Relaxed point defects in SnB4O7 (Pmn21)

Each is one defect in a periodic cell, named by the atoms that it adds and removes. Nearby atoms may have rearranged, and its site needn't be the most stable one. Unless it was free, the lattice is the bulk crystal's, which may come from another functional.

One O vacancy (B40O69Sn10, charge +2), loosely relaxed in r2SCAN:
119
Lattice="0 -4.4513 8.4727 0 8.9025 4.2363 -10.8726 -4.4513 0" pbc="T T T"
O -6.955 -3.207 1.188
O -2.382 -0.577 1.177
B -9.6 -1.51 1.482
O -1.56 1.601 1.56
O -9.324 -2.803 1.742
B -8.123 -3.65 1.814
B -2.719 0.795 1.802
B -1.343 -1.456 1.921
B -1.347 2.978 1.926
Sn -5.355 -0.655 2
O -7.794 -3.913 3.287
O -1.495 -1.208 3.317
O -7.886 0.533 3.311
O -3.058 0.576 3.293
O -1.497 3.227 3.314
O -3.043 5.026 3.293
O -5.439 -3.406 3.571
O -7.133 -1.659 3.628
O -5.453 1.062 3.582
O -3.877 -1.595 3.683
O -7.02 2.877 3.696
O -3.879 2.86 3.702
B -8.165 -5.259 3.913
B -2.716 -0.789 3.916
B -8.184 3.7 3.915
B -2.699 3.658 3.909
B -6.773 -3.044 4.032
B -4.107 -2.978 4.031
B -4.102 1.473 4.045
B -4.102 5.898 4.037
B -7.853 -0.649 4.102
B -6.723 1.551 4.083
Sn -0.045 0.693 4.221
Sn -0.041 5.298 4.339
O -8.484 -5.04 5.408
O -6.928 -3.245 5.428
O -3.931 -3.231 5.432
O -8.482 -0.561 5.369
O -2.383 -0.582 5.414
O -6.937 1.241 5.446
O -3.937 1.21 5.439
O -8.527 3.922 5.405
O -2.368 3.872 5.409
O -3.936 5.653 5.435
O -10.871 -5.488 5.683
O -10.857 -1.046 5.675
O -0.013 7.856 5.673
O -9.309 -2.864 5.777
O -1.542 -2.862 5.83
O -9.315 1.618 5.823
O -1.549 1.586 5.809
O -1.552 6.045 5.809
B -8.139 -3.677 6.013
B -2.731 -3.665 6.024
B -2.73 0.781 6.029
B -2.739 5.217 6.033
B -9.542 -5.921 6.147
B -8.137 0.836 6.061
B -1.331 2.982 6.139
B -9.561 -1.51 6.155
B -1.328 -1.457 6.167
B -9.547 3.018 6.157
Sn -5.418 -5.222 6.331
Sn -5.372 -0.795 6.427
Sn -5.413 3.693 6.377
O -9.355 -5.69 7.546
O -7.825 -3.877 7.513
O -3.055 -3.882 7.532
O -9.364 -1.244 7.535
O -7.819 0.556 7.52
O -3.048 0.571 7.533
O -1.492 3.217 7.549
O -3.05 5.017 7.522
O -1.483 -1.206 7.559
O -9.39 3.253 7.552
O -5.436 -3.433 7.816
O -5.43 1.013 7.814
O -6.963 -6.035 7.91
O -3.871 -1.604 7.945
O -7.001 2.826 7.925
O -3.881 2.848 7.934
O -6.985 -1.613 7.957
B -8.136 -5.235 8.076
B -8.165 -0.806 8.144
B -2.702 3.66 8.14
B -2.724 -5.236 8.151
B -2.683 -0.783 8.156
Sn -0.079 -3.873 8.339
B -6.769 -3.007 8.275
B -4.107 -3 8.27
B -6.761 1.445 8.273
B -4.1 1.452 8.272
Sn -0.053 0.961 8.449
Sn -0.005 5.281 8.493
O -8.516 -5.063 9.625
O -8.497 -0.586 9.642
O -2.381 3.875 9.646
O -6.952 -3.307 9.676
O -3.95 -3.267 9.676
O -2.369 -0.572 9.651
O -6.934 1.193 9.669
O -3.936 1.206 9.676
O -0.001 3.412 9.909
O -10.851 -5.436 9.986
O -9.326 1.587 10.031
O -9.319 -2.862 10.055
O -1.553 1.606 10.056
B -8.173 -3.698 10.258
B -8.146 0.777 10.259
B -2.729 0.777 10.273
B -9.535 -1.459 10.378
B -1.337 3.002 10.37
Sn -5.418 -0.705 10.573
O -9.396 -1.197 11.787
O -7.833 0.59 11.76
O -1.484 3.26 11.791
O -5.435 1.024 12.047
O -3.877 2.848 12.17
B -6.765 1.467 12.5

One O vacancy (B40O69Sn10, charge +1, atomic moments summing to 0.5 μB), loosely relaxed in r2SCAN:
119
Lattice="0 -4.4513 8.4727 0 8.9025 4.2363 -10.8726 -4.4513 0" pbc="T T T"
O -6.946 -3.215 1.192
O -2.376 -0.574 1.172
O -1.548 1.599 1.57
O -9.313 -2.812 1.713
B -9.55 -1.468 1.672
B -8.122 -3.652 1.816
B -2.723 0.794 1.797
B -1.336 -1.466 1.915
B -1.334 2.978 1.932
Sn -5.416 -0.73 2.093
O -7.796 -3.9 3.291
O -1.495 -1.217 3.314
O -7.855 0.561 3.287
O -3.051 0.574 3.293
O -1.504 3.223 3.324
O -3.049 5.02 3.292
O -5.435 -3.405 3.571
O -5.447 1.037 3.572
O -7.056 -1.617 3.659
O -3.876 -1.596 3.689
O -7.011 2.855 3.7
O -3.886 2.853 3.7
B -8.16 -5.248 3.91
B -2.708 -0.787 3.91
B -8.13 -0.749 3.931
B -8.172 3.683 3.91
B -2.709 3.657 3.912
B -6.772 -3 4.031
B -4.103 -2.984 4.031
B -6.763 1.478 4.046
B -4.108 1.461 4.038
B -4.099 5.906 4.034
Sn -0.022 0.72 4.238
Sn -10.858 0.751 4.281
O -8.485 -5.031 5.405
O -6.932 -3.234 5.431
O -3.931 -3.233 5.432
O -8.514 -0.575 5.374
O -2.38 -0.581 5.41
O -6.938 1.209 5.433
O -3.94 1.205 5.435
O -8.514 3.913 5.405
O -2.381 3.87 5.411
O -3.93 5.664 5.433
O -10.87 -5.483 5.681
O 0 3.407 5.679
O -0.005 7.86 5.682
O -9.317 -2.861 5.795
O -1.543 -2.859 5.824
O -9.313 1.61 5.81
O -1.555 1.588 5.809
O -1.543 6.039 5.802
B -8.14 -3.667 6.016
B -2.729 -3.663 6.027
B -8.141 0.797 6.03
B -2.732 0.779 6.028
B -2.73 5.226 6.026
B -9.539 -5.912 6.15
B -9.547 -1.479 6.143
B -1.34 2.981 6.145
B -1.328 -1.457 6.161
B -9.539 3.005 6.152
Sn -5.423 -5.202 6.349
Sn -5.416 -0.771 6.379
Sn -5.422 3.687 6.378
O -9.366 -5.668 7.546
O -7.821 -3.874 7.519
O -3.054 -3.876 7.53
O -9.371 -1.229 7.538
O -7.823 0.562 7.516
O -3.045 0.573 7.531
O -1.497 3.223 7.55
O -3.048 5.022 7.524
O -1.484 -1.208 7.556
O -9.379 3.246 7.55
O -5.434 -3.42 7.813
O -5.431 1.021 7.807
O -6.98 -6.04 7.917
O -6.99 -1.603 7.94
O -3.871 -1.597 7.942
O -6.993 2.836 7.925
O -3.881 2.85 7.935
B -8.15 -5.232 8.096
B -2.714 -5.231 8.149
B -8.168 -0.795 8.138
B -2.704 3.663 8.143
B -2.688 -0.786 8.151
B -6.766 -2.995 8.273
B -4.104 -2.99 8.276
B -6.763 1.448 8.266
B -4.1 1.451 8.271
Sn -0.053 -3.844 8.383
Sn -10.869 0.806 8.489
Sn -0.029 0.891 8.466
O -8.502 -5.037 9.643
O -8.496 -0.576 9.64
O -2.382 3.877 9.647
O -6.946 -3.264 9.671
O -3.939 -3.247 9.675
O -2.355 -0.571 9.651
O -6.935 1.201 9.664
O -3.931 1.203 9.672
O -0.001 3.424 9.912
O -10.839 -5.44 10.01
O -9.323 -2.847 10.044
O -9.321 1.595 10.041
O -1.55 1.608 10.064
B -8.158 -3.665 10.266
B -8.142 0.783 10.258
B -2.725 0.778 10.271
B -9.538 -1.449 10.377
B -1.332 3.007 10.379
Sn -5.429 -0.738 10.587
O -9.389 -1.197 11.785
O -7.82 0.58 11.758
O -1.478 3.273 11.791
O -5.434 1.032 12.046
O -3.866 2.848 12.159
B -6.765 1.466 12.502

One B vacancy (B39O70Sn10, charge -3), relaxed in r2SCAN:
119
Lattice="0 -4.4513 8.4727 0 8.9025 4.2363 -10.8726 -4.4513 0" pbc="T T T"
O -6.918 -3.22 1.211
O -2.394 -0.574 1.157
O -9.31 -2.86 1.493
O -1.564 1.588 1.552
B -8.133 -3.648 1.792
B -2.756 0.772 1.775
B -9.584 -1.488 1.907
B -1.333 -1.493 1.909
B -1.361 2.994 1.858
Sn -5.571 -0.874 2.212
O -7.891 0.763 3.229
O -7.82 -3.834 3.291
O -9.58 -1.4 3.289
O -1.512 -1.249 3.301
O -3.075 0.55 3.27
O -1.5 3.213 3.28
O -3.059 5.004 3.276
O -5.373 -3.586 3.586
O -5.473 1.018 3.551
O -3.883 -1.642 3.69
O -3.878 2.833 3.688
O -6.683 -1.627 3.807
O -6.942 2.908 3.771
B -8.189 -5.195 3.916
B -2.692 -0.809 3.896
B -8.142 3.686 3.931
B -2.688 3.665 3.903
B -4.066 -3.051 4.014
B -6.67 -2.991 4.036
B -6.855 1.44 3.986
B -4.13 1.429 4.007
B -4.099 5.902 4.038
Sn -10.302 0.483 4.074
Sn -10.729 -3.158 4.154
O -8.497 -5.01 5.417
O -6.889 -3.292 5.449
O -3.933 -3.27 5.428
O -2.396 -0.594 5.393
O -6.966 1.143 5.423
O -3.984 1.162 5.402
O -8.477 3.897 5.421
O -2.376 3.867 5.395
O -3.922 5.645 5.428
O -8.609 -0.518 5.593
O -0.003 -1.09 5.698
O -0.01 3.289 5.682
O -0.002 7.905 5.696
O -1.567 -2.864 5.819
O -1.628 1.598 5.804
O -1.548 6.052 5.789
O -9.26 -2.825 5.868
O -9.304 1.655 5.855
B -8.123 -3.675 6.038
B -2.733 -3.684 6.037
Sn -5.72 -0.784 5.971
B -2.769 0.752 6.006
B -2.681 5.25 5.99
B -1.32 -1.447 6.142
B -8.201 0.764 6.087
B -9.57 -5.894 6.161
B -9.548 3.024 6.17
B -1.36 2.968 6.16
B -9.51 -1.417 6.258
Sn -5.439 -5.167 6.38
Sn -5.425 3.577 6.4
O -7.809 -3.882 7.535
O -3.067 -3.893 7.519
O -1.516 -1.191 7.536
O -3.084 0.569 7.511
O -3.002 5.016 7.531
O -9.38 -5.639 7.562
O -7.845 0.61 7.597
O -1.483 3.23 7.554
O -9.379 3.277 7.56
O -9.429 -1.218 7.672
O -5.444 -3.409 7.799
O -5.459 1.097 7.802
O -7 -6.043 7.941
O -7.034 -1.586 7.888
O -3.883 -1.608 7.906
O -7.008 2.885 7.949
O -3.858 2.85 7.92
B -2.711 -5.248 8.15
B -2.751 -0.795 8.104
B -2.68 3.662 8.145
B -8.175 -5.224 8.181
B -8.186 -0.772 8.19
B -6.776 -2.964 8.258
B -4.113 -2.961 8.265
B -4.128 1.445 8.257
B -6.765 1.48 8.297
Sn -0.002 0.745 8.441
Sn -0.021 -3.766 8.477
Sn -0.006 5.362 8.513
O -6.942 -3.18 9.644
O -2.407 -0.576 9.633
O -2.377 3.863 9.648
O -8.5 -5.01 9.667
O -3.936 -3.208 9.659
O -8.457 -0.563 9.688
O -6.918 1.24 9.703
O -3.937 1.212 9.66
O -0.039 -1.033 9.83
O -9.346 -2.817 9.993
O -10.871 -0.984 9.965
O -1.547 1.596 10.047
O -9.299 1.604 10.066
B -8.129 -3.594 10.3
B -8.121 0.801 10.288
B -2.729 0.784 10.254
B -9.547 -1.441 10.393
B -1.317 2.989 10.401
Sn -5.429 -0.81 10.631
O -9.341 -1.211 11.8
O -7.813 0.595 11.785
O -1.499 3.243 11.793
O -5.434 1.033 12.051
O -3.87 2.833 12.153
B -6.756 1.473 12.519

One B vacancy (B39O70Sn10, charge -2, atomic moments summing to 0.8 μB), loosely relaxed in r2SCAN:
119
Lattice="0 -4.4513 8.4727 0 8.9025 4.2363 -10.8726 -4.4513 0" pbc="T T T"
O -6.929 -3.224 1.207
O -2.392 -0.568 1.155
O -9.32 -2.855 1.512
O -1.556 1.592 1.578
B -8.14 -3.646 1.799
B -2.756 0.779 1.776
B -9.594 -1.475 1.878
B -1.333 -1.487 1.895
B -1.352 3.004 1.869
Sn -5.565 -0.892 2.206
O -7.824 -3.847 3.286
O -9.578 -1.381 3.272
O -1.51 -1.238 3.294
O -3.083 0.549 3.269
O -7.929 0.767 3.252
O -1.474 3.259 3.281
O -3.07 5.01 3.271
O -5.374 -3.575 3.593
O -5.484 1.03 3.555
O -3.884 -1.641 3.685
O -3.863 2.834 3.678
O -6.71 -1.623 3.777
O -6.954 2.907 3.781
B -8.176 -5.205 3.903
B -2.705 -0.809 3.883
B -8.154 3.685 3.93
B -2.677 3.677 3.893
B -6.678 -2.972 4.039
B -4.064 -3.048 4.016
B -6.845 1.449 4.008
B -4.134 1.436 4.004
B -4.103 5.908 4.033
Sn -10.803 -3.406 4.215
Sn -10.047 0.347 4.176
O -8.501 -5.01 5.404
O -6.905 -3.274 5.447
O -3.928 -3.259 5.43
O -2.392 -0.586 5.386
O -6.961 1.141 5.44
O -3.974 1.172 5.403
O -8.492 3.897 5.419
O -2.376 3.87 5.392
O -3.918 5.65 5.425
O -8.613 -0.527 5.59
O -0.004 -1.048 5.682
O 0.001 3.357 5.697
O -0.003 7.914 5.692
O -1.557 -2.858 5.81
O -9.312 1.639 5.809
O -1.597 1.604 5.775
O -1.535 6.053 5.772
O -9.295 -2.84 5.86
B -8.129 -3.671 6.033
B -2.731 -3.68 6.035
B -2.759 0.761 6.001
B -2.676 5.255 5.983
B -1.327 -1.444 6.135
Sn -5.611 -0.771 6.087
B -8.164 0.756 6.117
B -9.556 3.038 6.147
B -1.362 2.995 6.14
B -9.562 -5.891 6.152
B -9.521 -1.448 6.271
Sn -5.442 -5.169 6.387
Sn -5.423 3.629 6.382
O -9.383 -5.637 7.55
O -7.814 -3.876 7.532
O -3.064 -3.883 7.517
O -1.516 -1.196 7.529
O -3.07 0.58 7.501
O -9.372 3.25 7.544
O -1.493 3.219 7.542
O -2.998 5.019 7.527
O -7.858 0.606 7.59
O -9.416 -1.25 7.676
O -5.446 -3.405 7.809
O -5.458 1.069 7.803
O -7.008 -6.043 7.937
O -7.021 -1.58 7.9
O -3.887 -1.595 7.894
O -6.998 2.877 7.942
O -3.87 2.855 7.912
B -2.714 -5.241 8.148
B -2.744 -0.787 8.105
B -2.689 3.661 8.138
B -8.18 -5.22 8.169
B -8.185 -0.787 8.201
B -6.777 -2.965 8.266
B -4.114 -2.956 8.266
B -6.761 1.482 8.298
B -4.127 1.453 8.253
Sn -0.036 -3.729 8.488
Sn -0.022 0.759 8.453
Sn -0.018 5.313 8.516
O -2.403 -0.573 9.627
O -2.376 3.867 9.642
O -8.51 -5.008 9.661
O -6.968 -3.175 9.656
O -3.927 -3.189 9.657
O -8.471 -0.572 9.69
O -6.931 1.236 9.697
O -3.932 1.221 9.653
O -0.038 -1.034 9.813
O -9.383 -2.835 10.023
O -0.005 3.471 9.963
O -9.314 1.606 10.057
O -1.54 1.594 10.057
B -8.152 -3.599 10.293
B -8.133 0.8 10.287
B -2.73 0.787 10.253
B -9.562 -1.446 10.402
B -1.324 2.992 10.403
Sn -5.424 -0.81 10.635
O -9.357 -1.225 11.808
O -7.827 0.591 11.781
O -1.501 3.25 11.792
O -5.441 1.033 12.054
O -3.873 2.84 12.149
B -6.765 1.474 12.517

One Sn vacancy (B40O70Sn9, charge -2), relaxed in r2SCAN:
119
Lattice="0 -4.4513 8.4727 0 8.9025 4.2363 -10.8726 -4.4513 0" pbc="T T T"
O -6.936 -3.26 1.179
O -2.381 -0.582 1.172
O -9.305 -2.843 1.589
O -1.562 1.607 1.589
B -8.19 -3.648 1.754
B -2.679 0.804 1.753
B -9.55 -1.498 1.913
B -1.304 -1.444 1.902
B -1.319 2.953 1.912
Sn -5.408 -0.728 2.116
O -7.801 -3.881 3.292
O -9.373 -1.2 3.311
O -1.485 -1.181 3.314
O -7.813 0.583 3.281
O -3.064 0.571 3.294
O -1.495 3.252 3.31
O -3.059 5.032 3.281
O -5.433 -3.416 3.57
O -5.433 1.039 3.554
O -6.989 -1.593 3.683
O -3.869 -1.604 3.685
O -6.983 2.865 3.712
O -3.878 2.855 3.689
B -8.168 -5.223 3.907
B -8.179 -0.785 3.898
B -2.701 -0.772 3.906
B -8.214 3.675 3.922
B -2.686 3.67 3.901
B -6.775 -2.987 4.025
B -4.098 -2.995 4.032
B -6.768 1.464 4.026
B -4.092 1.456 4.024
B -4.106 5.914 4.023
Sn -10.867 -3.714 4.127
Sn -10.869 0.997 4.288
O -8.48 -5.025 5.406
O -6.931 -3.228 5.428
O -3.93 -3.239 5.431
O -8.48 -0.581 5.405
O -2.387 -0.574 5.406
O -6.914 1.191 5.425
O -3.943 1.213 5.427
O -8.492 3.87 5.408
O -2.391 3.873 5.405
O -3.96 5.644 5.425
O -10.87 -5.483 5.681
O 0.001 3.426 5.696
O 0.001 7.745 5.675
O -9.314 -2.854 5.8
O -1.552 -2.851 5.816
O -9.28 1.59 5.831
O -1.56 1.599 5.8
O -1.593 6.043 5.827
B -8.143 -3.659 6.014
B -2.718 -3.67 6.034
B -8.125 0.767 6.02
B -2.725 0.791 6.017
B -2.747 5.22 6.021
B -9.554 -1.464 6.142
B -9.568 3.008 6.14
B -1.317 2.99 6.143
B -9.55 -5.913 6.158
B -1.317 -1.462 6.158
Sn -5.483 3.741 6.337
Sn -5.413 -5.226 6.382
Sn -5.424 -0.751 6.359
O -9.375 -5.641 7.544
O -7.803 -3.875 7.518
O -3.048 -3.888 7.515
O -9.363 -1.216 7.545
O -1.493 -1.189 7.544
O -7.804 0.562 7.523
O -3.068 0.576 7.518
O -1.507 3.239 7.544
O -3.068 5.017 7.522
O -9.387 3.273 7.551
O -5.428 -3.427 7.797
O -5.44 1.026 7.807
O -6.995 -6.057 7.919
O -6.981 -1.601 7.931
O -3.872 -1.607 7.915
O -7.004 2.844 7.921
O -3.887 2.854 7.928
B -8.17 -5.236 8.144
B -8.166 -0.791 8.143
B -2.699 -0.786 8.144
B -2.708 3.659 8.141
B -2.656 -5.229 8.158
B -6.762 -2.998 8.26
B -4.085 -3.004 8.258
B -6.773 1.455 8.269
B -4.106 1.463 8.264
Sn 0 0.646 8.465
Sn -0.001 5.185 8.535
O -8.475 -5.021 9.63
O -8.492 -0.572 9.638
O -2.395 -0.571 9.63
O -2.377 3.88 9.638
O -3.932 -3.255 9.653
O -6.921 -3.242 9.662
O -6.94 1.212 9.668
O -3.942 1.218 9.664
O -10.871 -5.462 9.939
O -10.871 -1.039 9.924
O -9.306 -2.858 10.018
O -1.56 1.591 10.02
O -9.318 1.599 10.054
B -8.143 -3.671 10.248
B -2.727 0.782 10.246
B -8.151 0.782 10.272
B -9.542 -1.473 10.394
B -1.327 2.977 10.394
Sn -5.446 -0.78 10.637
O -9.359 -1.265 11.777
O -7.823 0.566 11.753
O -1.51 3.186 11.777
O -5.44 1.03 12.026
O -3.89 2.863 12.183
B -6.782 1.447 12.492

One interstitial O atom (B40O71Sn10, charge -2), loosely relaxed in r2SCAN:
121
Lattice="0 -4.4513 8.4727 0 8.9025 4.2363 -10.8726 -4.4513 0" pbc="T T T"
O -6.933 -3.221 1.214
O -2.384 -0.537 1.178
O -1.551 1.615 1.568
O -9.303 -2.835 1.674
B -8.099 -3.663 1.846
B -2.758 0.813 1.799
B -9.544 -1.423 1.944
B -1.339 -1.408 1.895
B -1.339 3.01 1.906
Sn -5.618 -1.151 2.251
O -9.576 -5.433 3.281
O -7.731 -3.966 3.3
O -9.424 -1.101 3.321
O -1.398 -1.08 3.292
O -3.029 0.641 3.3
O -7.951 0.759 3.301
O -1.493 3.257 3.306
O -3.055 5.018 3.289
O -5.371 -2.955 3.504
O -3.702 -1.545 3.649
O -5.464 1.131 3.56
O -6.995 2.917 3.724
O -3.872 2.874 3.709
O -7.031 -1.317 3.769
B -8.289 -5.257 3.856
B -8.198 -0.651 3.906
B -2.619 -0.696 3.899
B -8.19 3.703 3.907
B -2.695 3.687 3.912
B -4.01 -2.903 3.998
B -6.797 1.501 4.038
B -4.13 1.466 4.044
B -6.369 -3.749 4.147
B -4.099 5.901 4.071
Sn -0.001 0.802 4.204
Sn -10.862 0.778 4.268
O -8.483 -5.037 5.395
O -3.924 -3.162 5.412
O -8.569 -0.502 5.421
O -2.339 -0.533 5.401
O -6.983 1.23 5.425
O -3.948 1.212 5.428
O -8.528 3.912 5.395
O -2.355 3.901 5.409
O -3.944 5.634 5.446
O -6.865 -3.255 5.458
O -0.031 7.884 5.585
O -10.866 -5.465 5.684
O 0.001 3.397 5.652
O -9.254 -2.839 5.789
O -1.556 -2.84 5.81
O -9.354 1.648 5.914
O -1.586 1.628 5.902
O -1.574 6.087 5.856
B -8.103 -3.684 6.02
B -2.749 -3.642 6.043
B -2.749 5.244 6.041
B -9.544 -1.456 6.135
B -1.322 -1.44 6.143
Sn -5.648 -1.335 6.067
B -8.168 0.803 6.06
B -2.761 0.792 6.051
B -9.602 3.064 6.133
B -9.549 -5.902 6.154
B -1.318 3.016 6.161
Sn -5.409 -5.508 6.357
Sn -5.472 3.183 6.497
O -7.832 -3.904 7.538
O -3.071 -3.88 7.525
O -1.498 -1.209 7.545
O -7.809 0.444 7.508
O -3.091 0.521 7.524
O -3.045 5.03 7.538
O -9.413 -5.642 7.558
O -9.429 -1.235 7.55
O -1.391 3.368 7.558
O -7.446 2.608 7.69
O -5.451 -3.363 7.816
O -5.469 1.268 7.77
O -3.659 2.758 7.831
O -7.051 -1.665 7.883
O -3.877 -1.62 7.908
O -7.068 -6.077 7.958
B -8.195 -0.834 8.123
B -2.74 -0.806 8.117
B -2.649 3.684 8.142
B -8.194 -5.236 8.161
B -2.693 -5.228 8.161
B -6.865 1.426 8.235
B -6.777 -3.023 8.292
B -4.126 -2.979 8.288
B -4.086 1.45 8.257
Sn -0.007 5.198 8.45
Sn -0.003 -3.631 8.487
Sn -0.019 0.745 8.46
O -5.757 3.922 8.52
O -8.497 -0.574 9.633
O -2.39 -0.563 9.641
O -6.962 1.245 9.642
O -2.4 3.897 9.648
O -8.511 -4.996 9.662
O -6.976 -3.19 9.684
O -3.936 -3.187 9.681
O -3.949 1.222 9.657
O -0.007 -1.027 9.903
O -0.017 3.462 9.915
O -9.373 -2.824 10.002
O -9.327 1.605 10.06
O -1.571 1.623 10.058
B -8.177 -3.604 10.275
B -8.146 0.796 10.259
B -2.746 0.79 10.265
B -9.561 -1.436 10.371
B -1.339 3.021 10.395
Sn -5.431 -0.977 10.668
O -9.383 -1.201 11.77
O -7.835 0.587 11.76
O -1.468 3.296 11.787
O -5.441 1.068 12.046
O -3.79 2.809 12.221
B -6.777 1.456 12.526

One interstitial O atom (B40O71Sn10, charge -1, atomic moments summing to 0.9 μB), loosely relaxed in r2SCAN:
121
Lattice="0 -4.4513 8.4727 0 8.9025 4.2363 -10.8726 -4.4513 0" pbc="T T T"
O -6.936 -3.179 1.199
O -2.402 -0.548 1.162
O -1.567 1.612 1.575
O -9.294 -2.847 1.688
B -8.083 -3.666 1.846
B -2.77 0.806 1.793
B -9.531 -1.435 1.95
B -1.339 -1.414 1.89
B -1.345 3.01 1.91
Sn -5.599 -1.234 2.234
O -9.56 -5.439 3.288
O -7.689 -3.983 3.316
O -9.381 -1.117 3.322
O -1.434 -1.101 3.287
O -3.053 0.628 3.292
O -7.929 0.757 3.294
O -1.495 3.274 3.306
O -3.057 5.041 3.288
O -5.37 -3.069 3.509
O -5.463 1.161 3.538
O -3.756 -1.558 3.676
O -6.987 2.926 3.728
O -3.869 2.88 3.7
O -6.972 -1.292 3.823
B -8.277 -5.259 3.862
B -2.651 -0.71 3.899
B -8.173 -0.649 3.912
B -8.181 3.713 3.909
B -2.698 3.698 3.91
B -4.013 -2.938 4.013
B -6.796 1.512 4.027
B -4.127 1.476 4.035
B -4.11 5.891 4.043
B -6.376 -3.77 4.234
Sn -0.02 0.781 4.209
Sn -10.861 0.786 4.267
O -8.488 -5.03 5.396
O -3.926 -3.194 5.422
O -8.556 -0.5 5.426
O -2.355 -0.53 5.396
O -6.962 1.226 5.427
O -3.967 1.225 5.429
O -8.511 3.919 5.4
O -2.368 3.909 5.405
O -3.933 5.683 5.429
O -6.901 -3.197 5.476
O -0.028 7.894 5.598
O -10.87 -5.463 5.697
O -0.004 3.411 5.655
O -9.286 -2.835 5.785
O -1.555 -2.838 5.795
O -1.563 6.084 5.837
O -1.598 1.633 5.887
O -9.339 1.658 5.909
B -8.139 -3.665 6.01
B -2.732 -3.644 6.024
Sn -5.719 -1.188 5.967
B -2.743 5.253 6.029
B -9.555 -1.452 6.137
B -1.331 -1.44 6.145
B -8.169 0.811 6.065
B -2.767 0.795 6.05
B -9.596 3.07 6.138
B -9.549 -5.909 6.151
B -1.324 3.018 6.157
Sn -5.422 -5.394 6.531
Sn -5.475 3.146 6.501
O -7.852 -3.892 7.534
O -3.058 -3.873 7.518
O -1.523 -1.22 7.545
O -7.798 0.449 7.511
O -3.102 0.526 7.524
O -3.031 5.039 7.53
O -9.391 -5.673 7.56
O -9.411 -1.241 7.551
O -1.398 3.351 7.556
O -7.409 2.617 7.697
O -5.453 -3.472 7.792
O -5.465 1.269 7.764
O -3.683 2.775 7.83
O -7.015 -6.042 7.898
O -7.02 -1.67 7.863
O -3.911 -1.629 7.9
B -2.687 -5.208 8.146
B -8.176 -0.839 8.122
B -2.765 -0.814 8.111
B -2.649 3.684 8.134
B -8.2 -5.218 8.153
B -6.791 -3.031 8.266
B -4.113 -2.989 8.262
B -6.854 1.427 8.253
B -4.087 1.457 8.269
Sn 0 5.197 8.447
Sn -10.86 -8.054 8.508
Sn -0.041 0.767 8.474
O -5.788 3.876 8.777
O -8.487 -5.009 9.65
O -8.479 -0.581 9.632
O -2.405 -0.564 9.639
O -2.393 3.89 9.642
O -6.963 -3.185 9.667
O -3.951 -3.194 9.665
O -6.949 1.252 9.653
O -3.954 1.251 9.667
O 0 -1.041 9.914
O -0.009 3.453 9.919
O -9.359 -2.83 10.005
O -9.321 1.602 10.047
O -1.564 1.613 10.049
B -8.163 -3.607 10.269
B -8.136 0.797 10.252
B -2.755 0.792 10.257
B -9.549 -1.438 10.375
B -1.334 3.012 10.388
Sn -5.428 -1.096 10.604
O -9.371 -1.193 11.772
O -7.831 0.606 11.763
O -1.487 3.268 11.783
O -5.44 1.095 12.023
O -3.846 2.849 12.159
B -6.765 1.447 12.501
